Relaxed crystal structures

AgMg2F6 (P42/mnm), relaxed in r2SCAN:
{"group": "P4_2/mnm", "cell": {"a": 4.708, "c": 9.777}, "sites": [["Ag", "2a", 0, 0, 0], ["Mg", "4e", 0, 0, 0.3294], ["F", "4f", 0.3146, 0.3146, 0], ["F", "8j", 0.2923, 0.2923, 0.3162]]}

Cu3Mg2F8 (P2/m), relaxed in r2SCAN:
{"group": "P2/m", "cell": {"a": 4.887, "b": 6.038, "c": 5.384, "beta": 98.4}, "sites": [["Cu", "1a", 0, 0, 0], ["Cu", "2n", 0.2449, 0.5, 0.9652], ["Mg", "2l", 0.5, 0.2353, 0.5], ["F", "2m", 0.3102, 0, 0.6556], ["F", "2n", 0.3094, 0.5, 0.6246], ["F", "4o", 0.2121, 0.2367, 0.1872]]}

Mg2PdF6 (P-31m), relaxed in r2SCAN:
{"group": "P-31m", "cell": {"a": 5.185, "c": 4.548}, "sites": [["Mg", "2c", "1/3", "2/3", 0], ["Pd", "1b", 0, 0, 0.5], ["F", "6k", 0.3516, 0, 0.2296]]}

AgMg2F6 (C2/m), relaxed in r2SCAN:
{"group": "C2/m", "cell": {"a": 5.303, "b": 8.849, "c": 4.673, "beta": 94.87}, "sites": [["Ag", "2c", 0, 0, 0.5], ["Mg", "4g", 0, 0.3358, 0], ["F", "4i", 0.3736, 0, 0.2225], ["F", "8j", 0.8386, 0.1763, 0.2269]]}

Mg3Pt5F24 (R-3), relaxed in r2SCAN:
{"group": "R-3", "cell": {"a": 9.99, "c": 13.929}, "sites": [["Pt", "3a", 0, 0, 0], ["Pt", "3b", 0, 0, 0.5], ["Pt", "9d", 0.5, 0, 0.5], ["Mg", "9e", 0.5, 0, 0], ["F", "18f", 0.826, 0.8287, 0.0926], ["F", "18f", 0.3509, 0.8324, 0.0853], ["F", "18f", 0.8474, 0.3309, 0.0844], ["F", "18f", 0.3413, 0.3218, 0.0784]]}

MgPtF5 (P1), relaxed in r2SCAN:
{"group": "P1", "cell": {"a": 5.716, "b": 6.51, "c": 6.479, "alpha": 106.27, "beta": 72.76, "gamma": 109.09}, "sites": [["Pt", "1a", 0, 0, 0], ["Pt", "1a", 0.4893, 0.507, 0.0257], ["Mg", "1a", 0.1601, 0.8578, 0.3901], ["Mg", "1a", 0.6287, 0.357, 0.3862], ["F", "1a", 0.3556, 0.7576, 0.0595], ["F", "1a", 0.6147, 0.2665, 0.041], ["F", "1a", 0.146, 0.3186, 0.9951], ["F", "1a", 0.846, 0.6842, 1.0191], ["F", "1a", 1.0303, 0.0582, 0.307], ["F", "1a", 0.4301, 0.5463, 0.3458], ["F", "1a", 0.4739, 0.0657, 0.4234], ["F", "1a", 0.9452, 0.5651, 0.3603], ["F", "1a", -0.0262, 0.9384, 0.6929], ["F", "1a", 0.5555, 0.4752, 0.7091]]}

Mg2Pd3F15 (P-1), relaxed in r2SCAN:
{"group": "P-1", "cell": {"a": 7.324, "b": 8.604, "c": 8.847, "alpha": 80.67, "beta": 71.78, "gamma": 66.9}, "sites": [["Mg", "2i", 0.1008, 0.1987, 0.5996], ["Mg", "2i", 0.3011, 0.5985, 0.8006], ["Pd", "1a", 0, 0, 0], ["Pd", "1d", 0.5, 0, 0], ["Pd", "2i", 0.195, 0.4054, 0.2014], ["Pd", "2i", 0.399, 0.799, 0.4053], ["F", "2i", 0.0787, 0.5097, 0.8227], ["F", "2i", 0.09, 0.1468, 0.831], ["F", "2i", 0.0898, 0.8313, 0.8476], ["F", "2i", 0.1089, 0.5707, 0.3562], ["F", "2i", 0.1204, 0.2501, 0.3677], ["F", "2i", 0.1271, 0.8832, 0.3763], ["F", "2i", 0.2691, 0.9012, 0.0364], ["F", "2i", 0.2721, 0.5577, 0.0335], ["F", "2i", 0.2755, 0.2442, 0.0438], ["F", "2i", 0.3048, 0.964, 0.561], ["F", "2i", 0.3226, 0.6426, 0.5698], ["F", "2i", 0.3291, 0.2829, 0.5671], ["F", "2i", 0.471, 0.319, 0.2227], ["F", "2i", 0.4747, 0.9592, 0.2455], ["F", "2i", 0.4939, 0.6362, 0.2462]]}

MgNiF5 (C2/c), relaxed in r2SCAN:
{"group": "C2/c", "cell": {"a": 7.388, "b": 12.007, "c": 7.152, "beta": 90.33}, "sites": [["Mg", "8f", 0.2485, 0.0173, 0.2465], ["Ni", "4c", 0.25, 0.25, 0], ["Ni", "4d", 0.25, 0.25, 0.5], ["F", "4e", 0, 0.039, 0.25], ["F", "4e", 0, 0.5177, 0.25], ["F", "8f", 0.01, 0.2581, 0.4492], ["F", "8f", 0.2083, 0.293, 0.76], ["F", "8f", 0.2341, 0.1027, 0.9517], ["F", "8f", 0.2358, 0.0997, 0.5364]]}

MgPdF5 (Cm), relaxed in r2SCAN:
{"group": "Cm", "cell": {"a": 8.315, "b": 7.547, "c": 6.516, "beta": 105.8}, "sites": [["Mg", "4b", 0, 0.249, 0], ["Pd", "4b", 0.1684, 0.2503, 0.6116], ["F", "2a", 0.2293, 0, 0.5776], ["F", "2a", 0.4909, 0, 0.9783], ["F", "2a", 0.6027, 0, 0.6304], ["F", "2a", 0.9841, 0, 0.0218], ["F", "4b", 0.1088, 0.2728, 0.3078], ["F", "4b", 0.2316, 0.2368, 0.9242], ["F", "4b", 0.4275, 0.2929, 0.6563]]}

Mg2AuF6 (P42/mnm), relaxed in r2SCAN:
{"group": "P4_2/mnm", "cell": {"a": 4.731, "c": 9.926}, "sites": [["Au", "2a", 0, 0, 0], ["Mg", "4e", 0, 0, 0.3294], ["F", "4f", 0.317, 0.317, 0], ["F", "8j", 0.2906, 0.2906, 0.312]]}

AgMg2F6 (P42/mnm), relaxed in HSE06:
{"group": "P4_2/mnm", "cell": {"a": 4.721, "c": 9.814}, "sites": [["Ag", "2a", 0, 0, 0], ["Mg", "4e", 0, 0, 0.3291], ["F", "4f", 0.313, 0.313, 0], ["F", "8j", 0.2925, 0.2925, 0.3168]]}
